Relaxed structures: F-43m GaN(100) on P42/mnm TiO2(100)

4 cells of GaN(100) on 3 of TiO2(100), with [010] along [010]; the film is strained by +2.0% and −1.3% in the plane and −0.3% along its normal. The learned potential PET-MAD placed the film on the substrate, for up to three pairs of terminations. DFT then relaxed up to 6 Å on each side of the interface, with the rest of the substrate held and the rest of the film rigid, and the same atoms of each slab alone.

The interface (36 Ga, 36 N, 48 O and 24 Ti atoms), relaxed in r2SCAN+rVV10:
144
Lattice="0 4.5875 0 -8.8722 0 0 0 0 51.84" pbc="T T F"
O -5.917 1.715 6.565
O -2.959 1.715 6.565
O -0.002 1.715 6.565
Ti -7.397 2.211 7.54
Ti -4.44 2.211 7.54
Ti -1.482 2.211 7.54
O -8.87 3.413 8.322
O -5.912 3.413 8.322
O -2.955 3.413 8.322
O -7.392 1.005 8.909
O -4.435 1.005 8.909
O -1.478 1.005 8.909
Ti -5.925 4.555 9.782
Ti -2.967 4.555 9.782
Ti -0.01 4.555 9.782
O -7.394 3.74 10.677
O -4.437 3.74 10.677
O -1.479 3.74 10.677
O -5.914 1.45 11.191
O -2.957 1.45 11.191
O 0.001 1.45 11.191
Ti -7.394 2.294 12.095
Ti -4.436 2.294 12.095
Ti -1.479 2.294 12.095
O -5.915 3.192 12.993
O -2.957 3.192 12.993
O 0 3.192 12.993
O -7.394 0.898 13.491
O -4.436 0.898 13.491
O -1.479 0.898 13.491
Ti -5.915 0 14.389
Ti -2.957 0 14.389
Ti 0 0 14.389
O -7.394 3.689 15.287
O -4.436 3.689 15.287
O -1.479 3.689 15.287
O -5.915 1.396 15.785
O -2.957 1.396 15.785
O 0 1.396 15.785
Ti -7.394 2.294 16.683
Ti -4.436 2.294 16.683
Ti -1.479 2.294 16.683
O -5.915 3.192 17.581
O -2.957 3.192 17.581
O 0 3.192 17.581
O -7.394 0.898 18.079
O -4.436 0.898 18.079
O -1.479 0.898 18.079
Ti -5.915 0 18.977
Ti -2.957 0 18.977
Ti 0 0 18.977
O -7.396 3.694 19.893
O -4.442 3.678 19.855
O -1.469 3.671 19.857
O -2.938 1.359 20.345
O -8.847 1.364 20.412
O -5.961 1.386 20.383
Ti -4.522 2.228 21.191
Ti -1.397 2.268 21.162
Ti -7.382 2.448 21.445
O -2.967 3.133 22.068
O -5.87 3.164 22.224
O -0.028 3.198 22.199
O -4.387 0.906 22.608
O -1.551 0.974 22.697
O -7.375 0.968 22.862
Ti -2.969 4.399 23.286
Ti -0.146 0.348 23.724
Ti -5.828 0.422 23.82
O -1.611 3.792 24.499
O -4.184 3.994 24.64
N -0.3 1.49 25.119
N -5.437 1.577 25.14
O -7.25 4.003 25.09
Ga -1.458 2.676 25.992
Ga -4.171 0.58 26.146
Ga -6.259 2.824 26.194
Ga -8.244 0.465 26.357
N -2.812 1.641 27.092
N -5.094 3.932 27.327
N -0.579 3.867 27.302
N -7.238 1.663 27.437
Ga -1.736 0.472 28.319
Ga -3.912 2.775 28.333
Ga -6.131 0.488 28.492
Ga -8.391 2.772 28.49
N -4.987 1.645 29.529
N -0.658 1.599 29.521
N -2.823 3.922 29.474
N -7.266 3.926 29.573
Ga -8.39 0.487 30.65
Ga -3.914 0.471 30.634
Ga -6.134 2.769 30.645
Ga -1.732 2.778 30.629
N -7.261 1.626 31.756
N -2.825 1.626 31.756
N -5.043 3.92 31.756
N -0.606 3.92 31.756
Ga -6.152 0.48 32.877
Ga -1.715 0.48 32.877
Ga -8.37 2.773 32.877
Ga -3.933 2.773 32.877
N -5.043 1.626 33.998
N -0.606 1.626 33.998
N -7.261 3.92 33.998
N -2.825 3.92 33.998
Ga -8.37 0.48 35.12
Ga -3.933 0.48 35.12
Ga -6.152 2.773 35.12
Ga -1.715 2.773 35.12
N -7.261 1.626 36.241
N -2.825 1.626 36.241
N -5.043 3.92 36.241
N -0.606 3.92 36.241
Ga -6.152 0.48 37.362
Ga -1.715 0.48 37.362
Ga -8.37 2.773 37.362
Ga -3.933 2.773 37.362
N -5.043 1.626 38.483
N -0.606 1.626 38.483
N -7.261 3.92 38.483
N -2.825 3.92 38.483
Ga -8.37 0.48 39.604
Ga -3.933 0.48 39.604
Ga -6.152 2.773 39.604
Ga -1.715 2.773 39.604
N -7.26 1.626 40.735
N -2.824 1.626 40.735
N -5.041 3.919 40.721
N -0.604 3.919 40.721
Ga -6.138 0.465 41.834
Ga -1.702 0.465 41.834
Ga -8.38 2.785 41.839
Ga -3.944 2.785 41.839
N -5.042 1.621 42.958
N -0.605 1.621 42.958
N -7.254 3.92 42.978
N -2.818 3.92 42.978
Ga -8.173 0.667 44.067
Ga -3.737 0.667 44.067
Ga -6.328 2.577 44.068
Ga -1.892 2.577 44.068
N -7.303 1.673 45.28
N -2.867 1.673 45.28

The strained slab of F-43m GaN(100) alone (36 Ga and 36 N atoms), relaxed in r2SCAN+rVV10:
72
Lattice="0 4.5875 0 -8.8722 0 0 0 0 33.6" pbc="T T F"
N -4.963 1.698 6.643
N -0.547 1.681 6.641
Ga -8.56 0.671 7.849
Ga -4.12 0.669 7.848
Ga -5.963 2.573 7.848
Ga -1.532 2.573 7.846
N -5.046 3.924 8.948
N -0.609 3.922 8.948
N -7.254 1.62 8.971
N -2.817 1.619 8.975
Ga -6.156 0.469 10.085
Ga -1.72 0.468 10.085
Ga -8.357 2.784 10.074
Ga -3.92 2.784 10.074
N -5.037 1.628 11.197
N -0.6 1.627 11.197
N -7.258 3.918 11.204
N -2.822 3.918 11.205
Ga -8.368 0.483 12.314
Ga -3.932 0.484 12.314
Ga -6.144 2.769 12.314
Ga -1.707 2.769 12.313
N -7.256 1.626 13.431
N -2.82 1.626 13.431
N -5.038 3.92 13.431
N -0.602 3.92 13.431
Ga -6.147 0.479 14.553
Ga -1.711 0.479 14.553
Ga -8.365 2.773 14.553
Ga -3.929 2.773 14.553
N -5.038 1.626 15.674
N -0.602 1.626 15.674
N -7.256 3.92 15.674
N -2.82 3.92 15.674
Ga -8.365 0.479 16.795
Ga -3.929 0.479 16.795
Ga -6.147 2.773 16.795
Ga -1.711 2.773 16.795
N -7.256 1.626 17.916
N -2.82 1.626 17.916
N -5.038 3.92 17.916
N -0.602 3.92 17.916
Ga -6.147 0.479 19.037
Ga -1.711 0.479 19.037
Ga -8.365 2.773 19.037
Ga -3.929 2.773 19.037
N -5.038 1.626 20.158
N -0.602 1.626 20.158
N -7.256 3.92 20.158
N -2.82 3.92 20.158
Ga -8.365 0.479 21.279
Ga -3.929 0.479 21.279
Ga -6.147 2.773 21.279
Ga -1.711 2.773 21.279
N -7.255 1.625 22.411
N -2.819 1.625 22.411
N -5.036 3.918 22.396
N -0.6 3.918 22.396
Ga -6.133 0.465 23.509
Ga -1.697 0.465 23.509
Ga -8.375 2.785 23.514
Ga -3.939 2.785 23.514
N -5.037 1.621 24.633
N -0.601 1.621 24.633
N -7.25 3.92 24.654
N -2.814 3.92 24.654
Ga -8.168 0.667 25.742
Ga -3.732 0.667 25.742
Ga -6.324 2.577 25.743
Ga -1.887 2.577 25.743
N -7.298 1.672 26.956
N -2.862 1.672 26.956
